Relaxed structures: Nb3W2Mo3

In Nb3W2Mo3, every W atom was replaced by Al, Cr or Ru. Each began in the structure of Nb3W2Mo3, and the atoms and the lattice relaxed within its symmetry.

Nb3W2Mo3 (Immm), relaxed in r2SCAN+rVV10:
{"group": "Immm", "cell": {"a": 3.194, "b": 4.505, "c": 18.192}, "sites": [["Mo", "2c", 0, 0, 0.5], ["Mo", "4j", 0, 0.5, 0.3719], ["Nb", "2a", 0, 0, 0], ["Nb", "4j", 0, 0.5, 0.1247], ["W", "4i", 0, 0, 0.2477]]}

Nb3Al2Mo3 (Immm), relaxed in PBEsol:
{"group": "Immm", "cell": {"a": 3.271, "b": 4.422, "c": 17.745}, "sites": [["Al", "4i", 0, 0, 0.2478], ["Mo", "2c", 0, 0, 0.5], ["Mo", "4j", 0, 0.5, 0.3704], ["Nb", "2a", 0, 0, 0], ["Nb", "4j", 0, 0.5, 0.1263]]}

Nb3Al2Mo3 (Immm), relaxed in r2SCAN+rVV10:
{"group": "Immm", "cell": {"a": 3.295, "b": 4.42, "c": 17.855}, "sites": [["Al", "4i", 0, 0, 0.2478], ["Mo", "2c", 0, 0, 0.5], ["Mo", "4j", 0, 0.5, 0.3695], ["Nb", "2a", 0, 0, 0], ["Nb", "4j", 0, 0.5, 0.1268]]}

Nb3Al2Mo3 (Immm), relaxed in HSE06:
{"group": "Immm", "cell": {"a": 3.294, "b": 4.401, "c": 17.87}, "sites": [["Al", "4i", 0, 0, 0.2477], ["Mo", "2c", 0, 0, 0.5], ["Mo", "4j", 0, 0.5, 0.3691], ["Nb", "2a", 0, 0, 0], ["Nb", "4j", 0, 0.5, 0.1266]]}

Nb3Cr2Mo3 (Immm), relaxed in PBEsol:
{"group": "Immm", "cell": {"a": 3.126, "b": 4.427, "c": 17.484}, "sites": [["Cr", "4i", 0, 0, 0.2479], ["Mo", "2c", 0, 0, 0.5], ["Mo", "4j", 0, 0.5, 0.3656], ["Nb", "2a", 0, 0, 0], ["Nb", "4j", 0, 0.5, 0.1314]]}

Nb3Cr2Mo3 (Immm), relaxed in r2SCAN+rVV10:
{"group": "Immm", "cell": {"a": 3.143, "b": 4.444, "c": 17.581}, "sites": [["Cr", "4i", 0, 0, 0.2478], ["Mo", "2c", 0, 0, 0.5], ["Mo", "4j", 0, 0.5, 0.3651], ["Nb", "2a", 0, 0, 0], ["Nb", "4j", 0, 0.5, 0.1315]]}

Nb3Cr2Mo3 (Immm), relaxed in HSE06:
{"group": "Immm", "cell": {"a": 3.139, "b": 4.433, "c": 17.543}, "sites": [["Cr", "4i", 0, 0, 0.2479], ["Mo", "2c", 0, 0, 0.5], ["Mo", "4j", 0, 0.5, 0.3639], ["Nb", "2a", 0, 0, 0], ["Nb", "4j", 0, 0.5, 0.1319]]}

Nb3Ru2Mo3 (Immm), unstable to distortion according to a learned potential, relaxed in PBEsol:
{"group": "Immm", "cell": {"a": 3.141, "b": 4.47, "c": 17.829}, "sites": [["Mo", "2c", 0, 0, 0.5], ["Mo", "4j", 0, 0.5, 0.371], ["Nb", "2a", 0, 0, 0], ["Nb", "4j", 0, 0.5, 0.1289], ["Ru", "4i", 0, 0, 0.2445]]}

Nb3Ru2Mo3 (Immm), unstable to distortion according to a learned potential, relaxed in r2SCAN+rVV10:
{"group": "Immm", "cell": {"a": 3.159, "b": 4.494, "c": 17.864}, "sites": [["Mo", "2c", 0, 0, 0.5], ["Mo", "4j", 0, 0.5, 0.3703], ["Nb", "2a", 0, 0, 0], ["Nb", "4j", 0, 0.5, 0.1289], ["Ru", "4i", 0, 0, 0.2452]]}

Nb3Ru2Mo3 (Immm), unstable to distortion according to a learned potential, relaxed in HSE06:
{"group": "Immm", "cell": {"a": 3.146, "b": 4.485, "c": 17.843}, "sites": [["Mo", "2c", 0, 0, 0.5], ["Mo", "4j", 0, 0.5, 0.3698], ["Nb", "2a", 0, 0, 0], ["Nb", "4j", 0, 0.5, 0.1287], ["Ru", "4i", 0, 0, 0.2451]]}

Nb3Cr2Mo3 (Immm), held on the lattice of Nb3W2Mo3, relaxed in r2SCAN:
{"group": "Immm", "cell": {"a": 3.202, "b": 4.515, "c": 18.238}, "sites": [["Cr", "4i", 0, 0, 0.2473], ["Mo", "2c", 0, 0, 0.5], ["Mo", "4j", 0, 0.5, 0.3646], ["Nb", "2a", 0, 0, 0], ["Nb", "4j", 0, 0.5, 0.1312]]}

Nb3Cr2Mo3 (Immm), held on the lattice of Nb3W2Mo3, relaxed in PBEsol:
{"group": "Immm", "cell": {"a": 3.18, "b": 4.486, "c": 18.103}, "sites": [["Cr", "4i", 0, 0, 0.2475], ["Mo", "2c", 0, 0, 0.5], ["Mo", "4j", 0, 0.5, 0.3652], ["Nb", "2a", 0, 0, 0], ["Nb", "4j", 0, 0.5, 0.1311]]}

Nb3Cr2Mo3 (Immm), held on the lattice of Nb3W2Mo3, relaxed in r2SCAN+rVV10:
{"group": "Immm", "cell": {"a": 3.194, "b": 4.504, "c": 18.192}, "sites": [["Cr", "4i", 0, 0, 0.2474], ["Mo", "2c", 0, 0, 0.5], ["Mo", "4j", 0, 0.5, 0.3647], ["Nb", "2a", 0, 0, 0], ["Nb", "4j", 0, 0.5, 0.1312]]}

Nb3Cr2Mo3 (Immm), held on the lattice of Nb3W2Mo3, relaxed in HSE06:
{"group": "Immm", "cell": {"a": 3.19, "b": 4.491, "c": 18.188}, "sites": [["Cr", "4i", 0, 0, 0.2475], ["Mo", "2c", 0, 0, 0.5], ["Mo", "4j", 0, 0.5, 0.3633], ["Nb", "2a", 0, 0, 0], ["Nb", "4j", 0, 0.5, 0.1317]]}
